Relaxed surfaces of BiSbCl8 (P21/c)

Miller indices refer to the conventional cell with roughly a = 13.8 Å, b = 6.6 Å, c = 13.0 Å, beta = 90.0°. A slab's termination, or an adsorbate's site, needn't be the most stable one. Unless it was free, the lattice is the bulk crystal's, which may come from another functional.

A (011) slab (8 Bi, 64 Cl and 8 Sb atoms), relaxed in r2SCAN+rVV10:
80
Lattice="13.5605 0 0 -0.2321 14.6301 0 0 0 28.244" pbc="T T F"
Cl 10.351 7.07 7.245
Cl 10.154 2.129 8.996
Cl 7.322 7.15 9.214
Cl 1.324 12.951 9.295
Cl 8.109 13.384 9.25
Cl 9.669 9.838 9.505
Bi 10.111 7.441 9.637
Cl 12.265 4.775 9.684
Cl 1.937 5.775 9.742
Cl 12.928 8.109 9.783
Cl 3.05 9.582 9.761
Cl 4.843 14.068 9.822
Cl 11.645 12.438 10.042
Cl 5.398 4.524 10.15
Cl 13.175 0.91 10.426
Cl 6.14 11.114 10.864
Bi 10.391 0.717 10.979
Cl 8.671 4.608 10.981
Sb 0.022 6.15 11.086
Sb -0.05 13.287 11.21
Sb 6.702 13.482 11.165
Sb 6.824 6.025 11.334
Cl 7.561 1.19 11.449
Bi 3.352 11.393 11.376
Cl 4.992 7.483 11.674
Cl 0.562 11.064 12.004
Cl 0.645 4.178 12.429
Cl 1.829 14.153 12.355
Cl 11.702 6.487 12.475
Cl 1.351 7.486 12.532
Cl 8.244 7.566 12.454
Cl 8.541 12.876 12.523
Cl 3.698 2.387 12.618
Cl 10.75 2.482 12.641
Bi 3.376 4.817 12.703
Cl 10.57 10.106 13.127
Cl 5.299 13.542 13.083
Cl 12.145 13.638 13.112
Cl 6.223 4.882 13.396
Cl 3.731 10.036 13.38
Cl 7.338 10.281 14.848
Cl 9.83 5.128 14.864
Cl 1.416 1.526 15.132
Cl 2.99 5.057 15.117
Cl 8.261 1.622 15.161
Bi 10.185 10.346 15.541
Cl 2.811 12.682 15.603
Cl 9.862 12.777 15.626
Cl 5.019 2.288 15.721
Cl 12.21 7.678 15.712
Cl 5.317 7.598 15.79
Cl 1.858 8.677 15.769
Cl 12.916 10.986 15.815
Cl 11.732 1.011 15.889
Cl 12.999 4.1 16.24
Cl 8.568 7.681 16.57
Cl 6 13.974 16.795
Bi 10.209 3.771 16.868
Sb 6.737 9.139 16.91
Sb 0.05 1.876 17.034
Sb 6.858 1.682 17.079
Sb -0.022 9.014 17.158
Cl 4.889 10.556 17.263
Bi 3.17 14.447 17.265
Cl 7.421 4.05 17.38
Cl 0.385 14.253 17.818
Cl 8.163 10.64 18.094
Cl 1.915 2.726 18.202
Cl 8.718 1.096 18.422
Cl 10.511 5.582 18.483
Cl 0.633 7.055 18.461
Cl 11.623 9.389 18.502
Bi 3.45 7.722 18.607
Cl 1.295 10.389 18.56
Cl 3.892 5.326 18.739
Cl 12.236 2.212 18.949
Cl 5.452 1.78 18.993
Cl 6.238 8.014 19.03
Cl 3.407 13.034 19.248
Cl 3.209 8.094 20.999

A (010) slab (8 Bi, 64 Cl and 8 Sb atoms), relaxed in r2SCAN+rVV10:
80
Lattice="13.5605 0 0 -0.2321 13.0258 0 0 0 30.5642" pbc="T T F"
Cl 10.329 2.886 7.34
Cl 11.987 12.731 8.364
Cl 5.179 12.016 8.643
Cl 1.895 0.509 8.873
Cl 7.345 1.737 8.97
Cl 8.451 11.691 9.481
Bi 10.083 1.982 9.587
Cl 3.315 9.007 9.917
Cl 12.9 2.559 10.054
Sb -0.002 0.221 10.255
Sb 6.591 12.823 10.386
Cl 0.347 10.859 10.48
Cl 3.029 3.794 10.653
Cl 9.521 4.101 10.655
Bi 3.093 11.177 11.027
Cl 4.99 0.993 11.294
Cl 11.451 12.885 11.646
Cl 5.937 10.907 11.727
Cl 1.256 6.995 11.757
Cl 8.084 7.351 11.969
Cl 1.346 0.681 12.147
Cl 8.218 0.681 12.094
Cl 11.593 6.136 12.234
Cl 6.126 4.585 12.352
Cl 4.824 7.674 12.786
Bi 3.334 4.643 12.925
Cl 9.779 10.421 13.195
Cl 2.678 10.357 13.3
Cl 0.557 4.084 13.375
Sb -0.084 6.431 13.629
Sb 6.68 6.545 13.713
Cl 10.572 2.691 13.914
Cl 12.853 8.793 13.91
Cl 3.741 2.5 14.041
Bi 10.106 8.306 14.392
Cl 8.525 5.397 14.648
Cl 1.797 6.749 15.021
Cl 7.284 8.501 15.038
Cl 5.159 12.222 15.124
Cl 12.021 12.404 15.052
Cl 5.275 5.709 15.44
Cl 1.913 0.236 15.543
Cl 7.4 1.988 15.526
Cl 12.137 5.891 15.512
Cl 8.409 11.91 15.916
Bi 10.222 1.793 16.172
Cl 3.625 9.013 16.523
Cl 12.969 2.28 16.654
Cl 10.456 9.204 16.65
Sb 6.796 0.032 16.851
Sb -0.2 12.944 16.936
Cl 0.441 10.597 17.189
Cl 2.794 3.844 17.264
Cl 9.895 3.909 17.37
Bi 3.218 11.156 17.64
Cl 4.94 1.161 17.778
Cl 6.01 11.098 18.212
Cl 11.477 12.649 18.33
Cl 1.23 7.194 18.417
Cl 8.102 7.194 18.471
Cl 8.2 0.838 18.595
Cl 1.372 0.482 18.807
Cl 6.053 4.395 18.838
Cl 11.567 6.372 18.918
Cl 4.874 7.506 19.271
Bi 3.209 4.664 19.537
Cl 2.913 10.307 19.912
Cl 9.405 10.614 19.909
Cl 0.463 4.347 20.084
Sb 6.708 6.31 20.178
Sb -0.118 6.733 20.309
Cl 12.784 9.072 20.51
Cl 3.431 2.494 20.647
Bi 9.967 8.495 20.977
Cl 8.567 5.178 21.083
Cl 7.229 8.25 21.594
Cl 1.779 7.022 21.691
Cl 5.295 5.503 21.921
Cl 12.103 6.218 22.201
Cl 10.213 9.399 23.224

A (111) slab (8 Bi, 64 Cl and 8 Sb atoms), relaxed in r2SCAN+rVV10 with the first 44 atoms held:
80
Lattice="15.1082 0 0 -3.1451 14.29 0 0 0 29.5175" pbc="T T F"
Cl 8.785 11.527 11.837
Sb 7.87 0.231 12.034
Sb 6.298 7.376 12.034
Cl 3.81 3.225 12.231
Cl 3.977 7.307 12.481
Cl 1.996 10.572 12.68
Cl 12.693 1.86 12.806
Cl 5.426 12.364 12.959
Cl 11.882 6.933 13.141
Cl -1.578 9.954 13.063
Cl 5.866 0.147 13.297
Cl 6.692 5.476 13.529
Bi 8.108 13.194 13.508
Cl 0.866 1.863 13.562
Cl 8.989 1.306 13.818
Cl 6.639 8.852 13.857
Cl 1.713 5.503 14.071
Cl 10.894 13.371 14.171
Cl 10.333 9.664 14.268
Cl -0.154 12.894 14.617
Bi 0.662 10.589 14.741
Sb 13.956 1.46 14.759
Bi 8.997 6.622 14.776
Sb 12.384 8.605 14.759
Cl 9.812 4.316 14.901
Cl -0.674 7.546 15.249
Cl 13.873 3.839 15.346
Cl 7.946 11.707 15.446
Cl 3.815 1.614 15.699
Cl 3.02 8.358 15.661
Cl 11.938 1.057 15.955
Bi 1.551 4.016 16.01
Cl 2.967 11.734 15.989
Cl 6.938 2.774 16.221
Cl -2.223 10.277 16.376
Cl 11.237 7.256 16.455
Cl 4.233 4.846 16.558
Cl 0.111 1.061 16.712
Cl 7.663 6.638 16.838
Cl 5.682 9.903 17.037
Cl 5.848 13.986 17.286
Sb 4.934 2.689 17.484
Sb 3.361 9.834 17.484
Cl 0.874 5.683 17.681
Cl 4.672 7.97 7.197
Cl 4.329 2.663 8.678
Cl 2.584 10.352 8.909
Bi 3.66 8.224 9.388
Cl 5.884 5.97 10.142
Cl 3.601 13.436 10.225
Cl 5.762 9.367 10.476
Cl 9.809 0.404 10.701
Bi 4.554 1.454 10.794
Cl 7.033 2.397 11.059
Cl 8.557 7.539 11.411
Cl 0.984 9.812 17.832
Cl 10.537 12.542 18.022
Cl 9.835 4.058 18.153
Cl 8.969 9.491 18.186
Cl 5.544 0.558 18.381
Cl 2.839 2.665 18.647
Cl 13.087 4.014 18.932
Cl 3.716 8.001 18.968
Bi 8.467 1.326 19.106
Cl 3.667 11.373 19.232
Cl 5.984 3.804 19.258
Cl 11.063 1.391 19.716
Cl 7.575 12.091 19.683
Sb 9.782 11.15 19.753
Cl 11.783 9.938 19.935
Sb 11.107 3.943 20.2
Bi 6.456 9.133 20.268
Cl 10.962 6.243 20.508
Cl 6.929 6.739 20.473
Cl 4.902 14.015 20.907
Cl 9.004 3.499 21.304
Cl 8.792 9.6 21.523
Cl 10.384 12.621 21.461
Cl 12.258 3.46 22.163
Cl 5.24 9.41 22.358
